Computed properties of Zr5Ga6 (Cmmm)

This crystal was derived from Ti5B6 (Cmmm; itself a constructed crystal) by replacing B by Ga, then replacing Ti by Zr.

VASP relaxed the cell in r2SCAN, with PBE PAW potentials (Ga_d, Zr_sv), a 450 eV cutoff, Gaussian smearing of 0.1 eV. A copy was also relaxed with PBEsol (GPAW) and the machine-learned potential PET-MAD-S 1.6.

Computing times, on virtual CPUs of a shared Intel Xeon server
Method | k-points | One run
r2SCAN (VASP) | 8×11×8 | not given
r2SCAN (GPAW) | 8×11×8 | 24 min on 8 CPUs
PBEsol (GPAW) | 8×11×8 | 7.1 min on 8 CPUs
PET-MAD-S 1.6 | n/a | under 1 s on 1 CPU
One run is the wall time to compute the 11-atom cell from scratch, at fixed geometry with those k-points, plus any analysis of its bands, orbitals and charges, which differs between methods.

The cell's proportions changed by 31% as it relaxed. The density of states is a broadened average over interpolated bands, and can be 20% or more from the value at the Fermi level itself.

data_Zr5Ga6
_symmetry_space_group_name_H-M 'Cmmm'
_symmetry_Int_Tables_number 65
_cell_length_a 3.872
_cell_length_b 27.693
_cell_length_c 3.873
_cell_angle_alpha 90
_cell_angle_beta 90
_cell_angle_gamma 90
loop_
_atom_site_label
_atom_site_fract_x
_atom_site_fract_y
_atom_site_fract_z
Ga1 0 0.2794 0
Ga2 0 0.0953 0.5
Ga3 0 0.4578 0.5
Zr1 0 0 0
Zr2 0 0.3811 0
Zr3 0 0.1965 0.5

Property | Method and value
Formation energy (eV/atom) | r2SCAN gives −0.691, PBEsol gives −0.635, PET-MAD-S 1.6 gives −0.691
Volume per atom (Å³) | r2SCAN gives 18.87, PBEsol gives 18.52, PET-MAD-S 1.6 gives 18.89
Bulk modulus (GPa) | PET-MAD-S 1.6 gives 115
Density of states within 0.4 eV of E_F (states/eV per atom) | r2SCAN gives 0.51, PBEsol gives 0.59

It has no band gap in r2SCAN, and the states at the Fermi level are mainly Zr d.

At 0 K, PET-MAD-S 1.6 finds no imaginary vibration in a supercell of 44 atoms.